Relaxed structures from a DFT study of an adlayer of SiH on Si-terminated PtSi(011) (axes b < a < c)

They can include metastable forms and reference structures, such as a clean host or a free molecule. Learned potentials proposed many of the starting structures, and made any amorphous part.

A slab (H8Pt48Si56), relaxed in rev-vdW-DF2 with the first 48 atoms held:
112
Lattice="13.2958 0 0 -5.9615 11.8844 0 0 0 25" pbc="T T F"
Si 6.135 1.099 6
Si 12.101 1.52 6
Si 1.321 4.07 6
Si 7.286 4.491 6
Si -3.494 7.041 6
Si 2.472 7.462 6
Si 4.988 10.012 6
Si -2.342 10.433 6
Pt 3.877 0.831 6.859
Pt 8.06 2.352 6.859
Pt -0.938 3.802 6.859
Pt 3.245 5.323 6.859
Pt 7.544 6.773 6.859
Pt -1.569 8.294 6.859
Pt 2.729 9.744 6.859
Pt 6.912 11.265 6.859
Pt 10.164 0.376 7.21
Pt 1.167 1.826 7.21
Pt 5.35 3.347 7.21
Pt 9.648 4.797 7.21
Pt 0.535 6.318 7.21
Pt 4.834 7.768 7.21
Pt -4.279 9.289 7.21
Pt 0.019 10.739 7.21
Si 7.906 0.108 8.069
Si 10.422 2.658 8.069
Si 3.091 3.079 8.069
Si 5.607 5.629 8.069
Si -1.723 6.051 8.069
Si 0.793 8.601 8.069
Si 6.758 9.022 8.069
Si -4.021 11.572 8.069
Si 4.608 0.151 9.099
Si 7.124 2.701 9.099
Si -0.206 3.122 9.099
Si 2.31 5.672 9.099
Si 8.275 6.093 9.099
Si -2.505 8.643 9.099
Si 3.461 9.065 9.099
Si 5.977 11.615 9.099
Pt 0.567 0.984 9.958
Pt 4.866 2.433 9.958
Pt 9.049 3.955 9.958
Pt 0.051 5.405 9.958
Pt 4.234 6.926 9.958
Pt 8.533 8.376 9.958
Pt -0.58 9.897 9.958
Pt 3.719 11.347 9.958
Pt 11.195 1.97 10.246
Pt 1.558 7.913 10.238
Pt 6.96 0.462 10.316
Pt 2.138 3.434 10.259
Pt 6.344 4.945 10.274
Pt -2.687 6.406 10.303
Pt 5.787 9.369 10.303
Pt -3.277 10.866 10.302
Si 2.842 1.291 11.143
Si 8.95 1.665 11.069
Si -1.948 4.266 11.103
Si 6.562 7.227 11.076
Si -0.702 7.622 11.103
Si 7.78 10.569 11.105
Si 4.1 4.62 11.163
Si 1.727 10.19 11.185
Si 4.387 10.606 12.223
Si -0.401 1.242 12.262
Si 5.475 1.637 12.253
Si 8.037 4.154 12.262
Si 0.768 4.641 12.271
Si 3.256 7.13 12.277
Si 9.194 7.585 12.269
Si -1.589 10.107 12.3
Pt 0.938 7.017 12.936
Pt 10.56 1.015 12.95
Pt 1.555 2.444 13.023
Pt 5.713 3.965 13.031
Pt 7.724 1.869 13.109
Pt 9.977 5.293 13.113
Pt 5.145 8.433 13.088
Pt -3.85 9.936 13.091
Pt 0.335 11.272 13.083
Pt 3.593 0.462 13.246
Pt -1.186 3.433 13.206
Pt 7.283 6.374 13.184
Pt 6.692 10.845 13.174
Pt -1.844 7.75 13.293
Pt 3.012 4.9 13.394
Pt 2.479 9.476 13.492
Si -0.883 5.682 14.106
Si 7.365 8.642 14.124
Si 1.255 0.246 14.204
Si 3.905 2.709 14.235
Si 9.83 3.061 14.158
Si 5.127 6.039 14.246
Si 0.2 9.064 14.209
Si 2.746 11.788 14.204
Si 3.926 8.752 15.232
Si -4.167 9.284 15.444
Si 8.486 1.773 15.575
Si -2.5 7.703 15.702
Si 2.359 5.144 15.757
H 4.642 9.768 16.078
Si 0.192 5.963 16.181
Si 4.079 6.65 16.259
H -2.99 6.456 16.381
Si -0.333 8.282 16.365
H -4.449 10.366 16.444
H 7.406 2.157 16.555
H 2.559 3.922 16.618
H -0.464 5.269 17.346
H 4.839 6.724 17.553
H 0.025 8.981 17.646

A slab (H8Pt48Si56), relaxed in rev-vdW-DF2 with the first 48 atoms held:
112
Lattice="13.2958 0 0 -5.9615 11.8844 0 0 0 25" pbc="T T F"
Si 6.135 1.099 6
Si 12.101 1.52 6
Si 1.321 4.07 6
Si 7.286 4.491 6
Si -3.494 7.041 6
Si 2.472 7.462 6
Si 4.988 10.012 6
Si -2.342 10.433 6
Pt 3.877 0.831 6.859
Pt 8.06 2.352 6.859
Pt -0.938 3.802 6.859
Pt 3.245 5.323 6.859
Pt 7.544 6.773 6.859
Pt -1.569 8.294 6.859
Pt 2.729 9.744 6.859
Pt 6.912 11.265 6.859
Pt 10.164 0.376 7.21
Pt 1.167 1.826 7.21
Pt 5.35 3.347 7.21
Pt 9.648 4.797 7.21
Pt 0.535 6.318 7.21
Pt 4.834 7.768 7.21
Pt -4.279 9.289 7.21
Pt 0.019 10.739 7.21
Si 7.906 0.108 8.069
Si 10.422 2.658 8.069
Si 3.091 3.079 8.069
Si 5.607 5.629 8.069
Si -1.723 6.051 8.069
Si 0.793 8.601 8.069
Si 6.758 9.022 8.069
Si -4.021 11.572 8.069
Si 4.608 0.151 9.099
Si 7.124 2.701 9.099
Si -0.206 3.122 9.099
Si 2.31 5.672 9.099
Si 8.275 6.093 9.099
Si -2.505 8.643 9.099
Si 3.461 9.065 9.099
Si 5.977 11.615 9.099
Pt 0.567 0.984 9.958
Pt 4.866 2.433 9.958
Pt 9.049 3.955 9.958
Pt 0.051 5.405 9.958
Pt 4.234 6.926 9.958
Pt 8.533 8.376 9.958
Pt -0.58 9.897 9.958
Pt 3.719 11.347 9.958
Pt 5.808 9.409 10.226
Pt 6.966 0.458 10.323
Pt 11.161 1.966 10.263
Pt 2.133 3.429 10.283
Pt 6.343 4.953 10.274
Pt -2.689 6.41 10.27
Pt 1.562 7.926 10.252
Pt -3.269 10.881 10.273
Si 2.838 1.291 11.131
Si -1.96 4.261 11.102
Si 6.573 7.245 11.076
Si -0.715 7.621 11.062
Si 7.792 10.56 11.148
Si 8.924 1.648 11.224
Si 4.071 4.645 11.17
Si 1.762 10.196 11.21
Si 5.612 1.617 12.215
Si -0.414 1.186 12.299
Si 8.096 4.158 12.255
Si 0.776 4.559 12.27
Si 3.203 7.105 12.26
Si 9.18 7.665 12.302
Si -1.527 10.128 12.272
Si 4.388 10.559 12.274
Pt 5.175 8.33 12.81
Pt 5.803 4.03 12.948
Pt 0.877 6.909 12.869
Pt 10.527 0.982 13.025
Pt -3.779 9.992 13.021
Pt 1.564 2.409 13.097
Pt 10.007 5.354 13.051
Pt 0.42 11.261 13.092
Pt 3.67 0.51 13.213
Pt -1.212 3.388 13.202
Pt 7.322 6.438 13.187
Pt -1.83 7.777 13.238
Pt 6.722 10.779 13.241
Pt 3.043 4.932 13.513
Pt 2.494 9.289 13.478
Pt 7.79 1.879 13.551
Si -0.925 5.668 14.081
Si 1.292 0.169 14.156
Si 3.929 2.74 14.175
Si 9.827 3.154 14.186
Si 5.111 6.133 14.189
Si 0.174 9.048 14.204
Si 2.804 11.63 14.285
Si 6.805 8.547 14.635
Si 6.147 2.805 15.05
Si -4.352 9.245 15.232
Si -2.65 7.705 15.602
Si 2.963 8.2 15.646
Si 2.363 5.888 15.664
Si 5.197 7.596 16.05
Si 0.077 5.987 16.177
H 6.456 3.642 16.264
H -3.093 6.423 16.254
Si -0.518 8.298 16.34
H -4.487 10.325 16.278
H 3.105 5.264 16.825
H 2.338 8.905 16.826
H -0.492 5.217 17.336
H 5.496 7.042 17.419
H -0.224 9.005 17.631

A slab (H8Pt48Si56), relaxed in rev-vdW-DF2 with the first 48 atoms held:
112
Lattice="13.2958 0 0 -5.9615 11.8844 0 0 0 25" pbc="T T F"
Si 6.135 1.099 6
Si 12.101 1.52 6
Si 1.321 4.07 6
Si 7.286 4.491 6
Si -3.494 7.041 6
Si 2.472 7.462 6
Si 4.988 10.012 6
Si -2.342 10.433 6
Pt 3.877 0.831 6.859
Pt 8.06 2.352 6.859
Pt -0.938 3.802 6.859
Pt 3.245 5.323 6.859
Pt 7.544 6.773 6.859
Pt -1.569 8.294 6.859
Pt 2.729 9.744 6.859
Pt 6.912 11.265 6.859
Pt 10.164 0.376 7.21
Pt 1.167 1.826 7.21
Pt 5.35 3.347 7.21
Pt 9.648 4.797 7.21
Pt 0.535 6.318 7.21
Pt 4.834 7.768 7.21
Pt -4.279 9.289 7.21
Pt 0.019 10.739 7.21
Si 7.906 0.108 8.069
Si 10.422 2.658 8.069
Si 3.091 3.079 8.069
Si 5.607 5.629 8.069
Si -1.723 6.051 8.069
Si 0.793 8.601 8.069
Si 6.758 9.022 8.069
Si -4.021 11.572 8.069
Si 4.608 0.151 9.099
Si 7.124 2.701 9.099
Si -0.206 3.122 9.099
Si 2.31 5.672 9.099
Si 8.275 6.093 9.099
Si -2.505 8.643 9.099
Si 3.461 9.065 9.099
Si 5.977 11.615 9.099
Pt 0.567 0.984 9.958
Pt 4.866 2.433 9.958
Pt 9.049 3.955 9.958
Pt 0.051 5.405 9.958
Pt 4.234 6.926 9.958
Pt 8.533 8.376 9.958
Pt -0.58 9.897 9.958
Pt 3.719 11.347 9.958
Pt 1.565 7.933 10.205
Pt 6.943 0.443 10.26
Pt 11.199 1.984 10.258
Pt 2.139 3.434 10.304
Pt 6.336 4.937 10.306
Pt -2.672 6.398 10.278
Pt 5.801 9.372 10.299
Pt -3.282 10.897 10.291
Si 8.935 1.663 11.028
Si 6.552 7.231 11.133
Si -0.726 7.641 11.061
Si 2.861 1.289 11.151
Si -1.91 4.268 11.193
Si 4.1 4.61 11.206
Si 1.692 10.201 11.168
Si 7.78 10.549 11.21
Si -0.437 1.2 12.209
Si 5.524 1.622 12.246
Si 8.115 4.246 12.233
Si 3.261 7.064 12.208
Si 0.74 4.587 12.312
Si 9.199 7.656 12.283
Si -1.598 10.161 12.341
Si 4.349 10.602 12.282
Pt 0.921 6.908 12.74
Pt 10.519 1.063 12.93
Pt 1.497 2.421 13.02
Pt 5.153 8.417 13.003
Pt 7.815 1.9 13.081
Pt 5.86 3.979 13.063
Pt 10.048 5.402 13.072
Pt -3.936 9.987 13.095
Pt 0.355 11.312 13.114
Pt 7.321 6.454 13.249
Pt -1.83 7.884 13.154
Pt 3.606 0.506 13.296
Pt 2.418 9.325 13.355
Pt 6.612 10.907 13.419
Pt -1.171 3.438 13.488
Pt 3.13 4.864 13.507
Si 9.773 3.205 14.124
Si 2.62 11.658 14.104
Si -0.94 5.832 14.193
Si 7.5 8.739 14.232
Si 1.366 0.234 14.31
Si 4.028 2.696 14.334
Si 5.116 6.166 14.257
Si 0.219 8.76 14.299
Si 3.745 8.168 15.108
Si -0.051 2.085 15.238
Si 6.2 3.165 15.4
Si 11.886 0.154 15.57
Si 2.611 6.111 15.581
Si 0.357 6.876 15.866
Si 8.544 2.611 16.045
Si 9.527 0.415 16.141
H 5.933 4.363 16.291
H 4.375 8.915 16.252
H 0.591 2.799 16.398
H 6.53 11.266 16.721
H 3.236 5.569 16.841
H 8.816 3.437 17.278
H -0.143 6.932 17.291
H 3.177 11.541 17.384

A slab (H12Pt48Si60), relaxed in rev-vdW-DF2 with the first 48 atoms held:
120
Lattice="13.2958 0 0 -5.9615 11.8844 0 0 0 25" pbc="T T F"
Si 6.135 1.099 6
Si 12.101 1.52 6
Si 1.321 4.07 6
Si 7.286 4.491 6
Si -3.494 7.041 6
Si 2.472 7.462 6
Si 4.988 10.012 6
Si -2.342 10.433 6
Pt 3.877 0.831 6.859
Pt 8.06 2.352 6.859
Pt -0.938 3.802 6.859
Pt 3.245 5.323 6.859
Pt 7.544 6.773 6.859
Pt -1.569 8.294 6.859
Pt 2.729 9.744 6.859
Pt 6.912 11.265 6.859
Pt 10.164 0.376 7.21
Pt 1.167 1.826 7.21
Pt 5.35 3.347 7.21
Pt 9.648 4.797 7.21
Pt 0.535 6.318 7.21
Pt 4.834 7.768 7.21
Pt -4.279 9.289 7.21
Pt 0.019 10.739 7.21
Si 7.906 0.108 8.069
Si 10.422 2.658 8.069
Si 3.091 3.079 8.069
Si 5.607 5.629 8.069
Si -1.723 6.051 8.069
Si 0.793 8.601 8.069
Si 6.758 9.022 8.069
Si -4.021 11.572 8.069
Si 4.608 0.151 9.099
Si 7.124 2.701 9.099
Si -0.206 3.122 9.099
Si 2.31 5.672 9.099
Si 8.275 6.093 9.099
Si -2.505 8.643 9.099
Si 3.461 9.065 9.099
Si 5.977 11.615 9.099
Pt 0.567 0.984 9.958
Pt 4.866 2.433 9.958
Pt 9.049 3.955 9.958
Pt 0.051 5.405 9.958
Pt 4.234 6.926 9.958
Pt 8.533 8.376 9.958
Pt -0.58 9.897 9.958
Pt 3.719 11.347 9.958
Pt 11.198 1.976 10.242
Pt 1.55 7.913 10.242
Pt 6.939 0.427 10.333
Pt 2.131 3.443 10.298
Pt 6.328 4.931 10.349
Pt -2.665 6.414 10.283
Pt 5.81 9.362 10.306
Pt -3.286 10.881 10.267
Si 8.938 1.662 11.008
Si 2.857 1.296 11.105
Si -0.714 7.632 11.113
Si -1.905 4.261 11.153
Si 4.101 4.619 11.209
Si 6.558 7.219 11.213
Si 1.734 10.184 11.159
Si 7.759 10.581 11.182
Si -0.423 1.243 12.203
Si 5.505 1.678 12.183
Si 8.045 4.229 12.233
Si 3.268 7.152 12.212
Si 0.778 4.659 12.256
Si 9.191 7.6 12.256
Si -1.553 10.089 12.327
Si 4.355 10.589 12.263
Pt 10.516 1.048 12.893
Pt 0.923 6.985 12.895
Pt 1.528 2.493 13.044
Pt 10.055 5.327 12.976
Pt -3.934 9.92 12.995
Pt 7.809 1.909 13.052
Pt 5.204 8.435 13.071
Pt 3.602 0.427 13.221
Pt 5.809 3.899 13.274
Pt -1.845 7.776 13.307
Pt -1.142 3.428 13.432
Pt 3.094 4.985 13.45
Pt 7.389 6.376 13.406
Pt 2.451 9.36 13.393
Pt 6.62 11.001 13.423
Pt 0.346 11.396 13.397
Si 9.822 3.164 14.075
Si 3.755 2.739 14.239
Si -0.797 5.718 14.21
Si 7.448 8.91 14.198
Si 2.695 11.687 14.158
Si 1.404 0.215 14.304
Si 5.13 6.196 14.289
Si 0.154 9.078 14.256
Si 5.207 0.816 15.204
Si 0.034 2.135 15.202
Si 3.716 8.158 15.18
Si 6.453 2.833 15.458
Si 12.009 0.182 15.596
Si 2.643 6.075 15.633
Si -2.674 7.339 15.615
Si 8.248 7.285 15.583
Si 8.785 2.669 16.108
Si 9.666 0.445 16.166
H -2.475 5.942 16.186
Si 0.344 6.208 16.221
H 4.337 8.905 16.33
H 4.743 0.106 16.445
H 0.661 2.879 16.351
Si -0.639 8.367 16.366
H 5.793 3.703 16.503
H 3.384 5.445 16.788
H 6.693 11.34 16.754
H 7.565 7.016 16.893
H 9.163 3.512 17.299
H -0.054 5.37 17.407
H 3.311 11.582 17.414
H -0.391 9.156 17.622

A slab (H12Pt48Si60), relaxed in rev-vdW-DF2 with the first 48 atoms held:
120
Lattice="13.2958 0 0 -5.9615 11.8844 0 0 0 25" pbc="T T F"
Si 6.135 1.099 6
Si 12.101 1.52 6
Si 1.321 4.07 6
Si 7.286 4.491 6
Si -3.494 7.041 6
Si 2.472 7.462 6
Si 4.988 10.012 6
Si -2.342 10.433 6
Pt 3.877 0.831 6.859
Pt 8.06 2.352 6.859
Pt -0.938 3.802 6.859
Pt 3.245 5.323 6.859
Pt 7.544 6.773 6.859
Pt -1.569 8.294 6.859
Pt 2.729 9.744 6.859
Pt 6.912 11.265 6.859
Pt 10.164 0.376 7.21
Pt 1.167 1.826 7.21
Pt 5.35 3.347 7.21
Pt 9.648 4.797 7.21
Pt 0.535 6.318 7.21
Pt 4.834 7.768 7.21
Pt -4.279 9.289 7.21
Pt 0.019 10.739 7.21
Si 7.906 0.108 8.069
Si 10.422 2.658 8.069
Si 3.091 3.079 8.069
Si 5.607 5.629 8.069
Si -1.723 6.051 8.069
Si 0.793 8.601 8.069
Si 6.758 9.022 8.069
Si -4.021 11.572 8.069
Si 4.608 0.151 9.099
Si 7.124 2.701 9.099
Si -0.206 3.122 9.099
Si 2.31 5.672 9.099
Si 8.275 6.093 9.099
Si -2.505 8.643 9.099
Si 3.461 9.065 9.099
Si 5.977 11.615 9.099
Pt 0.567 0.984 9.958
Pt 4.866 2.433 9.958
Pt 9.049 3.955 9.958
Pt 0.051 5.405 9.958
Pt 4.234 6.926 9.958
Pt 8.533 8.376 9.958
Pt -0.58 9.897 9.958
Pt 3.719 11.347 9.958
Pt 11.174 1.979 10.247
Pt 1.544 7.909 10.236
Pt 6.947 0.424 10.334
Pt 2.139 3.442 10.312
Pt 6.351 4.947 10.27
Pt -2.667 6.39 10.329
Pt 5.791 9.374 10.291
Pt -3.289 10.87 10.254
Si 2.864 1.285 11.083
Si 8.906 1.68 11.101
Si 6.543 7.236 11.137
Si -0.732 7.631 11.149
Si -1.903 4.254 11.159
Si 4.116 4.619 11.203
Si 1.744 10.183 11.157
Si 7.767 10.565 11.163
Si -0.375 1.211 12.204
Si 5.587 1.624 12.166
Si 3.259 7.132 12.222
Si 9.212 7.575 12.227
Si 8.162 4.242 12.287
Si 0.839 4.611 12.252
Si -1.509 10.137 12.307
Si 4.366 10.597 12.255
Pt 10.523 1.026 12.899
Pt 0.899 6.958 12.873
Pt 5.744 3.899 12.975
Pt 5.193 8.449 13.048
Pt -3.917 9.871 12.996
Pt 3.631 0.39 13.144
Pt 1.622 2.455 13.097
Pt 7.859 2.058 13.305
Pt -1.106 3.323 13.346
Pt 10.139 5.442 13.254
Pt 7.297 6.324 13.263
Pt -1.809 7.92 13.363
Pt 2.469 9.355 13.382
Pt 6.681 10.969 13.401
Pt 3.13 4.974 13.507
Pt 0.386 11.464 13.493
Si -0.748 5.608 14.119
Si 7.456 8.837 14.137
Si 3.914 2.709 14.155
Si 9.931 3.166 14.245
Si 0.225 9.124 14.234
Si 2.762 11.703 14.193
Si 1.448 0.189 14.261
Si 5.124 6.205 14.305
Si 0.064 2.113 15.194
Si 3.73 8.133 15.183
Si 5.262 0.955 15.297
Si -2.95 6.781 15.445
Si 8.037 7.123 15.524
Si 12.187 0.069 15.606
Si 6.984 2.57 15.567
Si 2.588 6.079 15.64
H 6.422 3.91 15.96
Si -0.959 8.18 16.016
Si 9.878 0.229 16.197
Si 0.261 6.16 16.183
H 4.319 8.905 16.333
Si 9.205 2.481 16.392
H 0.643 2.884 16.351
H -2.595 5.689 16.426
H 4.625 0.277 16.477
H 6.949 11.268 16.741
H 3.286 5.469 16.832
H 7.312 6.836 16.805
H -1.285 9.124 17.138
H -0.153 5.37 17.394
H 3.535 11.322 17.419
H 9.641 3.195 17.645

A slab (H12Pt48Si60), relaxed in rev-vdW-DF2 with the first 48 atoms held:
120
Lattice="13.2958 0 0 -5.9615 11.8844 0 0 0 25" pbc="T T F"
Si 6.135 1.099 6
Si 12.101 1.52 6
Si 1.321 4.07 6
Si 7.286 4.491 6
Si -3.494 7.041 6
Si 2.472 7.462 6
Si 4.988 10.012 6
Si -2.342 10.433 6
Pt 3.877 0.831 6.859
Pt 8.06 2.352 6.859
Pt -0.938 3.802 6.859
Pt 3.245 5.323 6.859
Pt 7.544 6.773 6.859
Pt -1.569 8.294 6.859
Pt 2.729 9.744 6.859
Pt 6.912 11.265 6.859
Pt 10.164 0.376 7.21
Pt 1.167 1.826 7.21
Pt 5.35 3.347 7.21
Pt 9.648 4.797 7.21
Pt 0.535 6.318 7.21
Pt 4.834 7.768 7.21
Pt -4.279 9.289 7.21
Pt 0.019 10.739 7.21
Si 7.906 0.108 8.069
Si 10.422 2.658 8.069
Si 3.091 3.079 8.069
Si 5.607 5.629 8.069
Si -1.723 6.051 8.069
Si 0.793 8.601 8.069
Si 6.758 9.022 8.069
Si -4.021 11.572 8.069
Si 4.608 0.151 9.099
Si 7.124 2.701 9.099
Si -0.206 3.122 9.099
Si 2.31 5.672 9.099
Si 8.275 6.093 9.099
Si -2.505 8.643 9.099
Si 3.461 9.065 9.099
Si 5.977 11.615 9.099
Pt 0.567 0.984 9.958
Pt 4.866 2.433 9.958
Pt 9.049 3.955 9.958
Pt 0.051 5.405 9.958
Pt 4.234 6.926 9.958
Pt 8.533 8.376 9.958
Pt -0.58 9.897 9.958
Pt 3.719 11.347 9.958
Pt 11.173 1.971 10.245
Pt 1.545 7.908 10.233
Pt -3.293 10.87 10.238
Pt 6.941 0.433 10.335
Pt 2.125 3.459 10.258
Pt 6.351 4.939 10.283
Pt -2.669 6.391 10.319
Pt 5.8 9.371 10.285
Si 2.855 1.294 11.03
Si 8.899 1.685 11.097
Si 6.551 7.232 11.132
Si -0.72 7.63 11.131
Si 1.75 10.186 11.134
Si -1.915 4.236 11.187
Si 4.112 4.627 11.157
Si 7.773 10.539 11.186
Si 5.533 1.68 12.217
Si 3.242 7.149 12.178
Si -0.429 1.155 12.26
Si 8.073 4.228 12.276
Si 0.719 4.583 12.277
Si 9.244 7.535 12.287
Si -1.531 10.097 12.31
Si 4.402 10.582 12.27
Pt 10.486 1.02 12.894
Pt 0.892 6.934 12.871
Pt 1.58 2.388 12.953
Pt 5.198 8.414 13.007
Pt -3.894 9.86 13.009
Pt 3.624 0.417 13.071
Pt 5.692 3.969 13.052
Pt 10.078 5.324 13.112
Pt 7.288 6.38 13.233
Pt 7.786 2.028 13.281
Pt -1.816 7.835 13.342
Pt 2.49 9.321 13.334
Pt -1.125 3.295 13.423
Pt 2.997 4.973 13.364
Pt 0.351 11.441 13.419
Pt 6.708 10.86 13.461
Si 3.758 2.803 14.085
Si 2.711 11.674 14.133
Si 1.456 0.09 14.168
Si 9.863 3.142 14.229
Si -0.914 5.668 14.15
Si 7.545 8.654 14.212
Si 0.258 9.135 14.168
Si 5.083 6.171 14.252
Si 3.683 8.052 15.156
Si -0.539 2.202 15.603
Si 7.029 2.403 15.623
Si 2.506 6.005 15.56
Si 6 11.809 15.616
Si 5.704 0.436 15.661
Si -1.018 8.124 15.742
H 6.311 3.656 16.032
Si 9.693 0.13 16.199
Si 1.534 1.184 16.239
Si 3.815 1.788 16.172
Si 0.186 6.146 16.153
H 4.298 8.784 16.318
Si 9.234 2.441 16.391
H 3.226 5.33 16.706
H -1.084 2.993 16.768
H -1.818 8.856 16.776
H 6.646 11.083 16.769
H 0.09 11.352 16.76
H 4.23 2.682 17.311
H -0.225 5.436 17.413
H 3.221 11.233 17.378
H 1.271 0.376 17.48
H 9.649 3.143 17.652

A slab (H12Pt48Si60), relaxed in rev-vdW-DF2 with the first 48 atoms held:
120
Lattice="13.2958 0 0 -5.9615 11.8844 0 0 0 25" pbc="T T F"
Si 6.135 1.099 6
Si 12.101 1.52 6
Si 1.321 4.07 6
Si 7.286 4.491 6
Si -3.494 7.041 6
Si 2.472 7.462 6
Si 4.988 10.012 6
Si -2.342 10.433 6
Pt 3.877 0.831 6.859
Pt 8.06 2.352 6.859
Pt -0.938 3.802 6.859
Pt 3.245 5.323 6.859
Pt 7.544 6.773 6.859
Pt -1.569 8.294 6.859
Pt 2.729 9.744 6.859
Pt 6.912 11.265 6.859
Pt 10.164 0.376 7.21
Pt 1.167 1.826 7.21
Pt 5.35 3.347 7.21
Pt 9.648 4.797 7.21
Pt 0.535 6.318 7.21
Pt 4.834 7.768 7.21
Pt -4.279 9.289 7.21
Pt 0.019 10.739 7.21
Si 7.906 0.108 8.069
Si 10.422 2.658 8.069
Si 3.091 3.079 8.069
Si 5.607 5.629 8.069
Si -1.723 6.051 8.069
Si 0.793 8.601 8.069
Si 6.758 9.022 8.069
Si -4.021 11.572 8.069
Si 4.608 0.151 9.099
Si 7.124 2.701 9.099
Si -0.206 3.122 9.099
Si 2.31 5.672 9.099
Si 8.275 6.093 9.099
Si -2.505 8.643 9.099
Si 3.461 9.065 9.099
Si 5.977 11.615 9.099
Pt 0.567 0.984 9.958
Pt 4.866 2.433 9.958
Pt 9.049 3.955 9.958
Pt 0.051 5.405 9.958
Pt 4.234 6.926 9.958
Pt 8.533 8.376 9.958
Pt -0.58 9.897 9.958
Pt 3.719 11.347 9.958
Pt 11.181 1.967 10.248
Pt 2.146 3.445 10.25
Pt 6.942 0.47 10.267
Pt 6.367 4.934 10.251
Pt -2.685 6.356 10.349
Pt 1.559 7.894 10.33
Pt 5.785 9.392 10.284
Pt -3.317 10.868 10.345
Si -0.685 7.579 11.003
Si 8.912 1.687 11.114
Si 4.121 4.637 11.084
Si 6.523 7.251 11.088
Si 1.712 10.212 11.084
Si 2.888 1.284 11.15
Si -1.9 4.229 11.206
Si 7.732 10.58 11.215
Si 3.247 7.142 12.244
Si 9.162 7.64 12.171
Si -1.624 10.156 12.211
Si -0.436 1.215 12.263
Si 5.536 1.655 12.278
Si 8.114 4.175 12.29
Si 0.674 4.645 12.333
Si 4.404 10.565 12.261
Pt 10.508 1.028 12.917
Pt 1.567 2.368 12.938
Pt 5.75 3.994 12.983
Pt -1.821 7.83 13.009
Pt 5.184 8.379 13.038
Pt 0.388 11.304 13.032
Pt 2.948 4.864 13.201
Pt 7.314 6.373 13.199
Pt 2.455 9.349 13.171
Pt -3.891 9.873 13.237
Pt 3.687 0.409 13.329
Pt 7.778 1.913 13.281
Pt 0.954 6.989 13.261
Pt 10.003 5.475 13.379
Pt -1.151 3.397 13.504
Pt 6.627 10.925 13.485
Si 3.906 2.876 14.096
Si 5.087 6.149 14.134
Si 0.033 9.138 14.061
Si 2.652 11.62 14.053
Si 1.386 0.179 14.195
Si 9.838 3.198 14.209
Si 7.352 8.69 14.229
Si -1.011 5.744 14.275
Si 8.847 6.77 15.184
Si 3.349 5.604 15.536
Si -3.442 8.916 15.451
Si 11.839 0.073 15.631
Si 1.664 7.179 15.649
Si 3.724 1.309 15.706
Si 8.454 2.181 15.708
Si -0.637 2.344 15.689
Si 9.527 0.123 16.146
Si -1.161 8.835 16.086
Si 1.433 1.292 16.259
H 2.09 8.476 16.284
H 8.383 6.085 16.439
Si -0.474 6.592 16.397
H -4.19 9.693 16.509
H 4.818 0.983 16.681
H 7.651 2.931 16.728
H 3.609 4.664 16.674
H 6.51 11.194 16.77
H -1.2 3.08 16.881
H -0.75 9.696 17.253
H 3.041 11.254 17.336
H 1.23 0.475 17.505
H -0.759 5.94 17.718
